Relaxed surfaces of Sr2Ti2O5 (P4/mmm)

Miller indices refer to the conventional cell with roughly a = 3.9 Å, c = 7.6 Å. A slab's termination, or an adsorbate's site, needn't be the most stable one. Unless it was free, the lattice is the bulk crystal's, which may come from another functional.

A (001) slab (20 O, 8 Sr and 8 Ti atoms), relaxed in RPBE:
36
Lattice="3.9801 0 0 0 7.9602 0 0 0 31.0357" pbc="T T F"
Sr 0 0 7.885
O 1.99 0 9.281
O 0 1.95 9.471
O 0 6.01 9.471
Ti 1.99 2.057 9.707
Ti 1.99 5.903 9.707
O 1.99 3.98 9.844
O 1.99 1.805 11.581
Sr 0 3.98 11.618
O 1.99 6.155 11.581
Sr 0 0 11.668
Ti 1.99 1.97 13.605
O 1.99 3.98 13.608
Ti 1.99 5.99 13.605
O 0 1.982 13.686
O 0 5.978 13.686
O 1.99 0 13.794
Sr 0 3.98 15.483
Sr 0 0 15.553
O 1.99 3.98 17.242
O 0 1.999 17.35
O 0 5.962 17.35
O 1.99 0 17.428
Ti 1.99 2.01 17.43
Ti 1.99 5.95 17.43
Sr 0 0 19.418
Sr 0 3.98 19.369
O 1.99 2.173 19.455
O 1.99 5.788 19.455
O 1.99 0 21.195
Ti 1.99 1.923 21.329
Ti 1.99 6.037 21.329
O 0 2.03 21.566
O 0 5.93 21.566
O 1.99 3.98 21.75
Sr 0 3.98 23.151

A (001) slab with C added as an adsorbate (1 C, 40 O, 16 Sr and 16 Ti atoms, net moment 3.8 μB), relaxed in RPBE with the first 58 atoms held:
73
Lattice="7.9602 0 0 0 7.9602 0 0 0 31.0357" pbc="T T F"
Sr 0 0 6.635
Sr 3.98 0 6.635
O 1.99 0 8.031
O 5.97 0 8.031
O 0 1.95 8.221
O 3.98 1.95 8.221
O 0 6.01 8.221
O 3.98 6.01 8.221
Ti 1.99 2.057 8.457
Ti 5.97 2.057 8.457
Ti 1.99 5.903 8.457
Ti 5.97 5.903 8.457
O 1.99 3.98 8.594
O 5.97 3.98 8.594
O 1.99 1.805 10.331
O 5.97 1.805 10.331
O 1.99 6.155 10.331
O 5.97 6.155 10.331
Sr 0 0 10.418
Sr 3.98 0 10.418
Sr 0 3.98 10.368
Sr 3.98 3.98 10.368
O 0 1.982 12.436
Ti 1.99 1.97 12.355
O 3.98 1.982 12.436
Ti 5.97 1.97 12.355
O 1.99 3.98 12.358
O 5.97 3.98 12.358
O 0 5.978 12.436
Ti 1.99 5.99 12.355
O 3.98 5.978 12.436
Ti 5.97 5.99 12.355
O 1.99 0 12.544
O 5.97 0 12.544
Sr 0 3.98 14.233
Sr 3.98 3.98 14.233
Sr 0 0 14.303
Sr 3.98 0 14.303
O 1.99 3.98 15.992
O 5.97 3.98 15.992
O 0 1.999 16.1
O 3.98 1.999 16.1
O 0 5.962 16.1
O 3.98 5.962 16.1
O 1.99 0 16.178
O 5.97 0 16.178
Ti 1.99 2.01 16.18
Ti 5.97 2.01 16.18
Ti 1.99 5.95 16.18
Ti 5.97 5.95 16.18
Sr 0 3.98 18.119
Sr 3.98 3.98 18.119
Sr 0 0 18.168
Sr 3.98 0 18.168
O 1.99 2.173 18.205
O 5.97 2.173 18.205
O 1.99 5.788 18.205
O 5.97 5.788 18.205
Ti 1.941 6.016 20.048
O 6.029 7.894 20.036
O 3.978 2.085 20.063
O 7.953 2.159 20.066
O 2.035 7.892 20.092
Ti 6.028 1.727 20.288
Ti 2.063 1.817 20.268
O 0.266 5.326 20.364
O 3.323 5.037 20.465
Ti 6.352 6.012 20.478
O 1.984 2.467 21.933
O 5.978 2.083 22.04
C 5.942 5.322 22.077
Sr 4.119 3.578 22.304
Sr 7.813 3.573 22.304

A (001) slab with C added as an adsorbate (1 C, 40 O, 16 Sr and 16 Ti atoms, net moment 2.1 μB), relaxed in RPBE with the first 58 atoms held:
73
Lattice="7.9602 0 0 0 7.9602 0 0 0 31.0357" pbc="T T F"
Sr 0 0 6.635
Sr 3.98 0 6.635
O 1.99 0 8.031
O 5.97 0 8.031
O 0 1.95 8.221
O 3.98 1.95 8.221
O 0 6.01 8.221
O 3.98 6.01 8.221
Ti 1.99 2.057 8.457
Ti 5.97 2.057 8.457
Ti 1.99 5.903 8.457
Ti 5.97 5.903 8.457
O 1.99 3.98 8.594
O 5.97 3.98 8.594
O 1.99 1.805 10.331
O 5.97 1.805 10.331
O 1.99 6.155 10.331
O 5.97 6.155 10.331
Sr 0 0 10.418
Sr 3.98 0 10.418
Sr 0 3.98 10.368
Sr 3.98 3.98 10.368
O 0 1.982 12.436
Ti 1.99 1.97 12.355
O 3.98 1.982 12.436
Ti 5.97 1.97 12.355
O 1.99 3.98 12.358
O 5.97 3.98 12.358
O 0 5.978 12.436
Ti 1.99 5.99 12.355
O 3.98 5.978 12.436
Ti 5.97 5.99 12.355
O 1.99 0 12.544
O 5.97 0 12.544
Sr 0 3.98 14.233
Sr 3.98 3.98 14.233
Sr 0 0 14.303
Sr 3.98 0 14.303
O 1.99 3.98 15.992
O 5.97 3.98 15.992
O 0 1.999 16.1
O 3.98 1.999 16.1
O 0 5.962 16.1
O 3.98 5.962 16.1
O 1.99 0 16.178
O 5.97 0 16.178
Ti 1.99 2.01 16.18
Ti 5.97 2.01 16.18
Ti 1.99 5.95 16.18
Ti 5.97 5.95 16.18
Sr 0 3.98 18.119
Sr 3.98 3.98 18.119
Sr 0 0 18.168
Sr 3.98 0 18.168
O 1.99 2.173 18.205
O 5.97 2.173 18.205
O 1.99 5.788 18.205
O 5.97 5.788 18.205
O 0 5.888 19.848
O 2.043 0.006 19.95
O 5.917 0.006 19.95
Ti 1.987 1.927 20.045
Ti 5.973 1.927 20.045
Ti 1.993 6.072 20.199
Ti 5.967 6.072 20.199
O 0 1.96 20.251
O 3.98 2.044 20.262
O 3.98 5.885 20.483
O 1.948 3.87 20.663
O 6.012 3.87 20.663
C 0 6.16 21.235
Sr 3.98 3.895 21.941
Sr 0 3.737 22.111

A (001) slab (40 O, 16 Sr and 16 Ti atoms), relaxed in RPBE with the first 58 atoms held:
72
Lattice="7.9602 0 0 0 7.9602 0 0 0 31.0357" pbc="T T F"
Sr 0 0 6.635
Sr 3.98 0 6.635
O 1.99 0 8.031
O 5.97 0 8.031
O 0 1.95 8.221
O 3.98 1.95 8.221
O 0 6.01 8.221
O 3.98 6.01 8.221
Ti 1.99 2.057 8.457
Ti 5.97 2.057 8.457
Ti 1.99 5.903 8.457
Ti 5.97 5.903 8.457
O 1.99 3.98 8.594
O 5.97 3.98 8.594
O 1.99 1.805 10.331
O 5.97 1.805 10.331
O 1.99 6.155 10.331
O 5.97 6.155 10.331
Sr 0 0 10.418
Sr 3.98 0 10.418
Sr 0 3.98 10.368
Sr 3.98 3.98 10.368
O 0 1.982 12.436
Ti 1.99 1.97 12.355
O 3.98 1.982 12.436
Ti 5.97 1.97 12.355
O 1.99 3.98 12.358
O 5.97 3.98 12.358
O 0 5.978 12.436
Ti 1.99 5.99 12.355
O 3.98 5.978 12.436
Ti 5.97 5.99 12.355
O 1.99 0 12.544
O 5.97 0 12.544
Sr 0 3.98 14.233
Sr 3.98 3.98 14.233
Sr 0 0 14.303
Sr 3.98 0 14.303
O 1.99 3.98 15.992
O 5.97 3.98 15.992
O 0 1.999 16.1
O 3.98 1.999 16.1
O 0 5.962 16.1
O 3.98 5.962 16.1
O 1.99 0 16.178
O 5.97 0 16.178
Ti 1.99 2.01 16.18
Ti 5.97 2.01 16.18
Ti 1.99 5.95 16.18
Ti 5.97 5.95 16.18
Sr 0 3.98 18.119
Sr 3.98 3.98 18.119
Sr 0 0 18.168
Sr 3.98 0 18.168
O 1.99 2.173 18.205
O 5.97 2.173 18.205
O 1.99 5.788 18.205
O 5.97 5.788 18.205
O 1.99 0.002 19.945
O 5.97 0.002 19.945
Ti 1.99 1.942 20.074
Ti 5.97 1.942 20.074
Ti 1.99 6.055 20.084
Ti 5.971 6.055 20.084
O 0 2.035 20.31
O 3.98 2.035 20.309
O 0 5.925 20.317
O 3.98 5.924 20.317
O 1.99 3.955 20.521
O 5.97 3.955 20.521
Sr 0 4 21.912
Sr 3.98 4 21.912

A (001) slab with N added as an adsorbate (1 N, 40 O, 16 Sr and 16 Ti atoms, net moment 3.1 μB), relaxed in RPBE with the first 58 atoms held:
73
Lattice="7.9602 0 0 0 7.9602 0 0 0 31.0357" pbc="T T F"
Sr 0 0 6.635
Sr 3.98 0 6.635
O 1.99 0 8.031
O 5.97 0 8.031
O 0 1.95 8.221
O 3.98 1.95 8.221
O 0 6.01 8.221
O 3.98 6.01 8.221
Ti 1.99 2.057 8.457
Ti 5.97 2.057 8.457
Ti 1.99 5.903 8.457
Ti 5.97 5.903 8.457
O 1.99 3.98 8.594
O 5.97 3.98 8.594
O 1.99 1.805 10.331
O 5.97 1.805 10.331
O 1.99 6.155 10.331
O 5.97 6.155 10.331
Sr 0 0 10.418
Sr 3.98 0 10.418
Sr 0 3.98 10.368
Sr 3.98 3.98 10.368
O 0 1.982 12.436
Ti 1.99 1.97 12.355
O 3.98 1.982 12.436
Ti 5.97 1.97 12.355
O 1.99 3.98 12.358
O 5.97 3.98 12.358
O 0 5.978 12.436
Ti 1.99 5.99 12.355
O 3.98 5.978 12.436
Ti 5.97 5.99 12.355
O 1.99 0 12.544
O 5.97 0 12.544
Sr 0 3.98 14.233
Sr 3.98 3.98 14.233
Sr 0 0 14.303
Sr 3.98 0 14.303
O 1.99 3.98 15.992
O 5.97 3.98 15.992
O 0 1.999 16.1
O 3.98 1.999 16.1
O 0 5.962 16.1
O 3.98 5.962 16.1
O 1.99 0 16.178
O 5.97 0 16.178
Ti 1.99 2.01 16.18
Ti 5.97 2.01 16.18
Ti 1.99 5.95 16.18
Ti 5.97 5.95 16.18
Sr 0 3.98 18.119
Sr 3.98 3.98 18.119
Sr 0 0 18.168
Sr 3.98 0 18.168
O 1.99 2.173 18.205
O 5.97 2.173 18.205
O 1.99 5.788 18.205
O 5.97 5.788 18.205
O 5.987 0.029 19.978
Ti 1.953 6.058 20.025
Ti 5.98 1.861 20.05
Ti 5.938 5.983 20.091
O 2.013 7.939 20.107
O 0.002 5.985 20.197
O 4.02 5.99 20.2
O 4.132 2.198 20.338
O 7.832 2.203 20.331
Ti 2.003 1.877 20.617
O 2.016 4.233 20.574
O 5.985 4.303 21.021
Sr 0.152 3.918 22.034
Sr 3.857 3.913 22.042
N 2 2.18 22.333

A (001) slab with H added as an adsorbate (1 H, 40 O, 16 Sr and 16 Ti atoms, net moment 1.4 μB), relaxed in RPBE with the first 58 atoms held:
73
Lattice="7.9602 0 0 0 7.9602 0 0 0 31.0357" pbc="T T F"
Sr 0 0 6.635
Sr 3.98 0 6.635
O 1.99 0 8.031
O 5.97 0 8.031
O 0 1.95 8.221
O 3.98 1.95 8.221
O 0 6.01 8.221
O 3.98 6.01 8.221
Ti 1.99 2.057 8.457
Ti 5.97 2.057 8.457
Ti 1.99 5.903 8.457
Ti 5.97 5.903 8.457
O 1.99 3.98 8.594
O 5.97 3.98 8.594
O 1.99 1.805 10.331
O 5.97 1.805 10.331
O 1.99 6.155 10.331
O 5.97 6.155 10.331
Sr 0 0 10.418
Sr 3.98 0 10.418
Sr 0 3.98 10.368
Sr 3.98 3.98 10.368
O 0 1.982 12.436
Ti 1.99 1.97 12.355
O 3.98 1.982 12.436
Ti 5.97 1.97 12.355
O 1.99 3.98 12.358
O 5.97 3.98 12.358
O 0 5.978 12.436
Ti 1.99 5.99 12.355
O 3.98 5.978 12.436
Ti 5.97 5.99 12.355
O 1.99 0 12.544
O 5.97 0 12.544
Sr 0 3.98 14.233
Sr 3.98 3.98 14.233
Sr 0 0 14.303
Sr 3.98 0 14.303
O 1.99 3.98 15.992
O 5.97 3.98 15.992
O 0 1.999 16.1
O 3.98 1.999 16.1
O 0 5.962 16.1
O 3.98 5.962 16.1
O 1.99 0 16.178
O 5.97 0 16.178
Ti 1.99 2.01 16.18
Ti 5.97 2.01 16.18
Ti 1.99 5.95 16.18
Ti 5.97 5.95 16.18
Sr 0 3.98 18.119
Sr 3.98 3.98 18.119
Sr 0 0 18.168
Sr 3.98 0 18.168
O 1.99 2.173 18.205
O 5.97 2.173 18.205
O 1.99 5.788 18.205
O 5.97 5.788 18.205
O 1.99 0.01 19.942
O 5.97 0.004 19.97
Ti 5.97 1.961 20.044
Ti 1.99 1.956 20.067
Ti 1.99 6.062 20.055
O 0.019 5.927 20.23
O 3.961 5.927 20.23
Ti 5.97 6.089 20.162
O 0.009 2.032 20.314
O 3.971 2.032 20.314
O 5.97 3.881 20.461
O 1.99 3.967 20.558
Sr 4.02 4.119 21.9
Sr 7.92 4.119 21.9
H 5.97 5.77 22.142

A (001) slab with H added as an adsorbate (1 H, 40 O, 16 Sr and 16 Ti atoms, net moment 0.9 μB), relaxed in RPBE with the first 58 atoms held:
73
Lattice="7.9602 0 0 0 7.9602 0 0 0 31.0357" pbc="T T F"
Sr 0 0 6.635
Sr 3.98 0 6.635
O 1.99 0 8.031
O 5.97 0 8.031
O 0 1.95 8.221
O 3.98 1.95 8.221
O 0 6.01 8.221
O 3.98 6.01 8.221
Ti 1.99 2.057 8.457
Ti 5.97 2.057 8.457
Ti 1.99 5.903 8.457
Ti 5.97 5.903 8.457
O 1.99 3.98 8.594
O 5.97 3.98 8.594
O 1.99 1.805 10.331
O 5.97 1.805 10.331
O 1.99 6.155 10.331
O 5.97 6.155 10.331
Sr 0 0 10.418
Sr 3.98 0 10.418
Sr 0 3.98 10.368
Sr 3.98 3.98 10.368
O 0 1.982 12.436
Ti 1.99 1.97 12.355
O 3.98 1.982 12.436
Ti 5.97 1.97 12.355
O 1.99 3.98 12.358
O 5.97 3.98 12.358
O 0 5.978 12.436
Ti 1.99 5.99 12.355
O 3.98 5.978 12.436
Ti 5.97 5.99 12.355
O 1.99 0 12.544
O 5.97 0 12.544
Sr 0 3.98 14.233
Sr 3.98 3.98 14.233
Sr 0 0 14.303
Sr 3.98 0 14.303
O 1.99 3.98 15.992
O 5.97 3.98 15.992
O 0 1.999 16.1
O 3.98 1.999 16.1
O 0 5.962 16.1
O 3.98 5.962 16.1
O 1.99 0 16.178
O 5.97 0 16.178
Ti 1.99 2.01 16.18
Ti 5.97 2.01 16.18
Ti 1.99 5.95 16.18
Ti 5.97 5.95 16.18
Sr 0 3.98 18.119
Sr 3.98 3.98 18.119
Sr 0 0 18.168
Sr 3.98 0 18.168
O 1.99 2.173 18.205
O 5.97 2.173 18.205
O 1.99 5.788 18.205
O 5.97 5.788 18.205
O 1.99 7.959 19.932
O 5.97 0 19.955
Ti 1.992 1.926 20.049
Ti 1.99 6.031 20.05
Ti 5.973 1.93 20.095
Ti 5.97 6.026 20.089
O 0.012 2.021 20.335
O 3.968 2.022 20.334
O 0.011 5.938 20.336
O 3.969 5.937 20.336
O 1.989 3.979 20.439
O 5.97 3.985 20.52
Sr 0.073 3.976 21.935
Sr 3.908 3.976 21.934
H 1.99 3.987 23.438

A (001) slab with OH added as an adsorbate (1 H, 41 O, 16 Sr and 16 Ti atoms, net moment 1.4 μB), relaxed in RPBE with the first 58 atoms held:
74
Lattice="7.9602 0 0 0 7.9602 0 0 0 31.0357" pbc="T T F"
Sr 0 0 6.635
Sr 3.98 0 6.635
O 1.99 0 8.031
O 5.97 0 8.031
O 0 1.95 8.221
O 3.98 1.95 8.221
O 0 6.01 8.221
O 3.98 6.01 8.221
Ti 1.99 2.057 8.457
Ti 5.97 2.057 8.457
Ti 1.99 5.903 8.457
Ti 5.97 5.903 8.457
O 1.99 3.98 8.594
O 5.97 3.98 8.594
O 1.99 1.805 10.331
O 5.97 1.805 10.331
O 1.99 6.155 10.331
O 5.97 6.155 10.331
Sr 0 0 10.418
Sr 3.98 0 10.418
Sr 0 3.98 10.368
Sr 3.98 3.98 10.368
O 0 1.982 12.436
Ti 1.99 1.97 12.355
O 3.98 1.982 12.436
Ti 5.97 1.97 12.355
O 1.99 3.98 12.358
O 5.97 3.98 12.358
O 0 5.978 12.436
Ti 1.99 5.99 12.355
O 3.98 5.978 12.436
Ti 5.97 5.99 12.355
O 1.99 0 12.544
O 5.97 0 12.544
Sr 0 3.98 14.233
Sr 3.98 3.98 14.233
Sr 0 0 14.303
Sr 3.98 0 14.303
O 1.99 3.98 15.992
O 5.97 3.98 15.992
O 0 1.999 16.1
O 3.98 1.999 16.1
O 0 5.962 16.1
O 3.98 5.962 16.1
O 1.99 0 16.178
O 5.97 0 16.178
Ti 1.99 2.01 16.18
Ti 5.97 2.01 16.18
Ti 1.99 5.95 16.18
Ti 5.97 5.95 16.18
Sr 0 3.98 18.119
Sr 3.98 3.98 18.119
Sr 0 0 18.168
Sr 3.98 0 18.168
O 1.99 2.173 18.205
O 5.97 2.173 18.205
O 1.99 5.788 18.205
O 5.97 5.788 18.205
O 5.97 0.009 19.944
Ti 1.991 1.962 20.046
Ti 5.97 6.056 20.044
O 1.99 7.957 19.989
Ti 5.97 1.959 20.066
O 4.004 5.919 20.195
O 7.937 5.92 20.195
Ti 1.99 6.069 20.152
O 3.987 2.031 20.315
O 7.952 2.031 20.316
O 1.989 3.887 20.469
O 5.969 3.969 20.552
Sr 0.034 4.133 21.918
Sr 3.943 4.132 21.919
O 1.99 5.746 22.342
H 1.99 6.581 22.833

A (001) slab with OH added as an adsorbate (1 H, 41 O, 16 Sr and 16 Ti atoms, net moment 1.2 μB), relaxed in RPBE with the first 58 atoms held:
74
Lattice="7.9602 0 0 0 7.9602 0 0 0 31.0357" pbc="T T F"
Sr 0 0 6.635
Sr 3.98 0 6.635
O 1.99 0 8.031
O 5.97 0 8.031
O 0 1.95 8.221
O 3.98 1.95 8.221
O 0 6.01 8.221
O 3.98 6.01 8.221
Ti 1.99 2.057 8.457
Ti 5.97 2.057 8.457
Ti 1.99 5.903 8.457
Ti 5.97 5.903 8.457
O 1.99 3.98 8.594
O 5.97 3.98 8.594
O 1.99 1.805 10.331
O 5.97 1.805 10.331
O 1.99 6.155 10.331
O 5.97 6.155 10.331
Sr 0 0 10.418
Sr 3.98 0 10.418
Sr 0 3.98 10.368
Sr 3.98 3.98 10.368
O 0 1.982 12.436
Ti 1.99 1.97 12.355
O 3.98 1.982 12.436
Ti 5.97 1.97 12.355
O 1.99 3.98 12.358
O 5.97 3.98 12.358
O 0 5.978 12.436
Ti 1.99 5.99 12.355
O 3.98 5.978 12.436
Ti 5.97 5.99 12.355
O 1.99 0 12.544
O 5.97 0 12.544
Sr 0 3.98 14.233
Sr 3.98 3.98 14.233
Sr 0 0 14.303
Sr 3.98 0 14.303
O 1.99 3.98 15.992
O 5.97 3.98 15.992
O 0 1.999 16.1
O 3.98 1.999 16.1
O 0 5.962 16.1
O 3.98 5.962 16.1
O 1.99 0 16.178
O 5.97 0 16.178
Ti 1.99 2.01 16.18
Ti 5.97 2.01 16.18
Ti 1.99 5.95 16.18
Ti 5.97 5.95 16.18
Sr 0 3.98 18.119
Sr 3.98 3.98 18.119
Sr 0 0 18.168
Sr 3.98 0 18.168
O 1.99 2.173 18.205
O 5.97 2.173 18.205
O 1.99 5.788 18.205
O 5.97 5.788 18.205
O 5.971 7.959 19.932
Ti 5.97 1.935 20.039
Ti 5.97 6.032 20.046
O 1.991 7.954 19.965
Ti 1.99 1.888 20.114
Ti 1.99 5.983 20.061
O 3.99 2.024 20.308
O 7.951 2.023 20.307
O 3.997 5.938 20.324
O 7.944 5.938 20.324
O 5.971 3.964 20.459
O 1.991 4.058 20.541
Sr 4.051 3.943 21.969
Sr 7.891 3.944 21.969
O 5.971 3.974 23.498
H 5.976 3.926 24.465

A (001) slab with O added as an adsorbate (41 O, 16 Sr and 16 Ti atoms, net moment 2.2 μB), relaxed in RPBE with the first 58 atoms held:
73
Lattice="7.9602 0 0 0 7.9602 0 0 0 31.0357" pbc="T T F"
Sr 0 0 6.635
Sr 3.98 0 6.635
O 1.99 0 8.031
O 5.97 0 8.031
O 0 1.95 8.221
O 3.98 1.95 8.221
O 0 6.01 8.221
O 3.98 6.01 8.221
Ti 1.99 2.057 8.457
Ti 5.97 2.057 8.457
Ti 1.99 5.903 8.457
Ti 5.97 5.903 8.457
O 1.99 3.98 8.594
O 5.97 3.98 8.594
O 1.99 1.805 10.331
O 5.97 1.805 10.331
O 1.99 6.155 10.331
O 5.97 6.155 10.331
Sr 0 0 10.418
Sr 3.98 0 10.418
Sr 0 3.98 10.368
Sr 3.98 3.98 10.368
O 0 1.982 12.436
Ti 1.99 1.97 12.355
O 3.98 1.982 12.436
Ti 5.97 1.97 12.355
O 1.99 3.98 12.358
O 5.97 3.98 12.358
O 0 5.978 12.436
Ti 1.99 5.99 12.355
O 3.98 5.978 12.436
Ti 5.97 5.99 12.355
O 1.99 0 12.544
O 5.97 0 12.544
Sr 0 3.98 14.233
Sr 3.98 3.98 14.233
Sr 0 0 14.303
Sr 3.98 0 14.303
O 1.99 3.98 15.992
O 5.97 3.98 15.992
O 0 1.999 16.1
O 3.98 1.999 16.1
O 0 5.962 16.1
O 3.98 5.962 16.1
O 1.99 0 16.178
O 5.97 0 16.178
Ti 1.99 2.01 16.18
Ti 5.97 2.01 16.18
Ti 1.99 5.95 16.18
Ti 5.97 5.95 16.18
Sr 0 3.98 18.119
Sr 3.98 3.98 18.119
Sr 0 0 18.168
Sr 3.98 0 18.168
O 1.99 2.173 18.205
O 5.97 2.173 18.205
O 1.99 5.788 18.205
O 5.97 5.788 18.205
O 1.99 0.01 19.937
O 5.97 0.04 20.033
Ti 5.97 1.977 20.039
Ti 1.99 6.033 20.025
Ti 1.99 1.943 20.067
O 0.043 5.929 20.223
O 3.937 5.929 20.223
O 0.03 2.045 20.291
O 3.95 2.045 20.291
Ti 5.97 6.157 20.399
O 5.97 3.803 20.503
O 1.99 4.025 20.621
Sr 4.05 4.165 21.943
Sr 7.89 4.165 21.943
O 5.97 5.815 22.156

A (001) slab with Cl added as an adsorbate (1 Cl, 40 O, 16 Sr and 16 Ti atoms, net moment 0.9 μB), relaxed in RPBE with the first 58 atoms held:
73
Lattice="7.9602 0 0 0 7.9602 0 0 0 31.0357" pbc="T T F"
Sr 0 0 6.635
Sr 3.98 0 6.635
O 1.99 0 8.031
O 5.97 0 8.031
O 0 1.95 8.221
O 3.98 1.95 8.221
O 0 6.01 8.221
O 3.98 6.01 8.221
Ti 1.99 2.057 8.457
Ti 5.97 2.057 8.457
Ti 1.99 5.903 8.457
Ti 5.97 5.903 8.457
O 1.99 3.98 8.594
O 5.97 3.98 8.594
O 1.99 1.805 10.331
O 5.97 1.805 10.331
O 1.99 6.155 10.331
O 5.97 6.155 10.331
Sr 0 0 10.418
Sr 3.98 0 10.418
Sr 0 3.98 10.368
Sr 3.98 3.98 10.368
O 0 1.982 12.436
Ti 1.99 1.97 12.355
O 3.98 1.982 12.436
Ti 5.97 1.97 12.355
O 1.99 3.98 12.358
O 5.97 3.98 12.358
O 0 5.978 12.436
Ti 1.99 5.99 12.355
O 3.98 5.978 12.436
Ti 5.97 5.99 12.355
O 1.99 0 12.544
O 5.97 0 12.544
Sr 0 3.98 14.233
Sr 3.98 3.98 14.233
Sr 0 0 14.303
Sr 3.98 0 14.303
O 1.99 3.98 15.992
O 5.97 3.98 15.992
O 0 1.999 16.1
O 3.98 1.999 16.1
O 0 5.962 16.1
O 3.98 5.962 16.1
O 1.99 0 16.178
O 5.97 0 16.178
Ti 1.99 2.01 16.18
Ti 5.97 2.01 16.18
Ti 1.99 5.95 16.18
Ti 5.97 5.95 16.18
Sr 0 3.98 18.119
Sr 3.98 3.98 18.119
Sr 0 0 18.168
Sr 3.98 0 18.168
O 1.99 2.173 18.205
O 5.97 2.173 18.205
O 1.99 5.788 18.205
O 5.97 5.788 18.205
O 1.991 0 19.933
O 5.97 0.015 19.978
Ti 1.991 6.033 20.048
Ti 1.99 1.922 20.05
Ti 5.97 1.971 20.061
Ti 5.971 6.096 20.125
O 0.019 2.029 20.317
O 3.964 2.03 20.317
O 0.006 5.933 20.324
O 3.975 5.933 20.324
O 1.99 4 20.513
O 5.97 3.877 20.607
Sr 0.044 4.01 21.932
Sr 3.935 4.011 21.931
Cl 1.99 3.858 24.074

A (001) slab (20 O, 8 Sr and 8 Ti atoms, net moment 0.9 μB), relaxed in r2SCAN:
36
Lattice="3.9217 0 0 0 7.8434 0 0 0 30.6709" pbc="T T F"
Sr 0 0 7.869
O 1.961 0 9.337
O 0 1.918 9.464
O 0 5.926 9.464
Ti 1.961 2.03 9.621
Ti 1.961 5.813 9.621
O 1.961 3.922 9.786
Sr 0 0 11.501
O 1.961 1.791 11.518
Sr 0 3.922 11.499
O 1.961 6.052 11.518
Ti 1.961 1.939 13.447
Ti 1.961 5.905 13.447
O 1.961 3.922 13.506
O 0 1.955 13.561
O 0 5.889 13.561
O 1.961 0 13.686
Sr 0 3.922 15.3
Sr 0 0 15.365
O 1.961 3.922 16.989
O 0 1.969 17.111
O 0 5.875 17.111
O 1.961 0 17.171
Ti 1.961 1.982 17.213
Ti 1.961 5.862 17.213
Sr 0 0 19.167
O 1.961 2.13 19.157
Sr 0 3.922 19.154
O 1.961 5.714 19.157
O 1.961 0 20.891
Ti 1.961 1.895 21.044
Ti 1.961 5.949 21.044
O 0 2.006 21.213
O 0 5.838 21.213
O 1.961 3.922 21.351
Sr 0 3.922 22.81

A (102) slab (40 O, 16 Sr and 16 Ti atoms), relaxed in r2SCAN:
72
Lattice="3.9217 0 0 0 21.8924 0 0 0 26.3423" pbc="T T F"
O 1.961 3.692 7.967
O 1.961 17.811 8.024
O 1.961 6.816 8.209
O 0 21.718 8.709
Sr 0 18.896 8.804
Ti 1.961 5.163 8.943
O 0 10.64 8.917
Sr 0 2.671 9.027
Sr 0 7.875 8.97
Ti 1.961 16.375 9.084
Ti 1.961 21.671 9.058
Ti 1.961 10.678 9.23
O 0 16.198 9.207
O 0 5.317 9.387
Sr 0 13.562 9.362
O 1.961 1.226 10.247
O 1.961 20.193 10.168
O 1.961 9.112 10.324
O 1.961 12.097 10.363
O 1.961 14.827 10.496
O 1.961 4.11 10.729
O 0 18.772 11.566
Ti 1.961 18.778 11.609
O 0 7.802 11.731
O 0 2.504 11.82
Ti 1.961 2.543 11.75
Sr 0 16.11 11.765
Sr 0 21.655 11.758
Sr 0 5.173 11.903
Ti 1.961 7.981 11.924
O 0 13.447 11.94
Ti 1.961 13.476 11.948
Sr 0 10.721 12.014
O 1.961 17.386 13.034
O 1.961 6.462 13.146
O 1.961 20.172 13.102
O 1.961 1.088 13.196
O 1.961 9.271 13.238
O 1.961 12.056 13.313
Sr 0 18.722 14.328
Sr 0 2.377 14.438
O 0 15.995 14.404
Ti 1.961 15.967 14.396
Ti 1.961 21.461 14.417
O 0 5.046 14.521
Ti 1.961 5.006 14.591
Sr 0 7.786 14.584
Sr 0 13.332 14.578
O 0 21.64 14.61
Ti 1.961 10.664 14.732
O 0 10.668 14.776
O 1.961 3.439 15.612
O 1.961 14.613 15.848
O 1.961 17.339 15.989
O 1.961 20.327 16.015
O 1.961 6.322 16.095
O 1.961 9.247 16.172
O 0 2.232 16.954
Sr 0 15.877 16.982
O 0 13.242 17.137
Ti 1.961 18.764 17.113
Sr 0 4.878 17.315
Ti 1.961 7.77 17.284
Ti 1.961 13.065 17.259
Ti 1.961 2.386 17.397
O 0 18.804 17.427
Sr 0 21.566 17.371
Sr 0 10.544 17.537
O 0 7.723 17.632
O 1.961 0.733 18.131
O 1.961 11.628 18.318
O 1.961 3.856 18.375

A (102) slab (40 O, 16 Sr and 16 Ti atoms), relaxed in r2SCAN with the first 30 atoms held:
72
Lattice="3.9217 0 0 0 21.8924 0 0 0 26.2385" pbc="T T F"
O 0 2.488 11.7
O 0 13.435 11.7
Ti 1.961 2.564 11.777
Sr 0 5.326 11.803
Ti 1.961 8.088 11.829
Sr 0 10.799 11.803
Ti 1.961 13.51 11.777
Sr 0 16.272 11.803
Ti 1.961 19.034 11.829
Sr 0 21.745 11.803
O 0 8.164 11.907
O 0 19.11 11.907
O 1.961 1.083 13.067
O 1.961 12.03 13.067
O 1.961 3.921 13.171
O 1.961 14.867 13.171
O 1.961 6.759 13.275
O 1.961 17.705 13.275
O 0 10.625 14.435
O 0 21.571 14.435
Sr 0 2.516 14.539
Sr 0 7.989 14.539
Ti 1.961 10.7 14.513
Sr 0 13.462 14.539
Sr 0 18.935 14.539
Ti 1.961 21.646 14.513
Ti 1.961 5.278 14.565
O 0 5.354 14.643
Ti 1.961 16.224 14.565
O 0 16.3 14.643
O 1.961 9.215 7.988
O 1.961 20.161 7.988
O 1.961 1.394 8.088
O 1.961 12.341 8.088
O 0 5.347 8.802
O 0 16.293 8.802
Sr 0 2.448 8.856
Ti 1.961 10.727 8.913
Sr 0 13.395 8.856
Ti 1.961 21.673 8.913
Ti 1.961 5.311 9.132
Sr 0 8.25 9.089
Ti 1.961 16.257 9.132
Sr 0 19.196 9.089
O 0 10.88 9.33
O 0 21.826 9.33
O 1.961 3.776 10.22
O 1.961 14.722 10.22
O 1.961 6.728 10.37
O 1.961 17.674 10.37
O 1.961 9.615 10.709
O 1.961 20.562 10.709
O 1.961 9.232 15.856
O 1.961 20.178 15.856
O 1.961 3.922 16.027
O 1.961 14.868 16.027
O 1.961 0.98 16.069
O 1.961 11.926 16.069
Sr 0 10.451 17.047
Sr 0 21.397 17.047
O 0 7.841 17.102
O 0 18.788 17.102
Ti 1.961 2.423 17.216
Ti 1.961 7.689 17.244
Ti 1.961 13.369 17.216
Ti 1.961 18.635 17.244
Sr 0 5.181 17.392
Sr 0 16.128 17.392
O 0 2.457 17.484
O 0 13.403 17.484
O 1.961 6.208 18.24
O 1.961 17.154 18.24
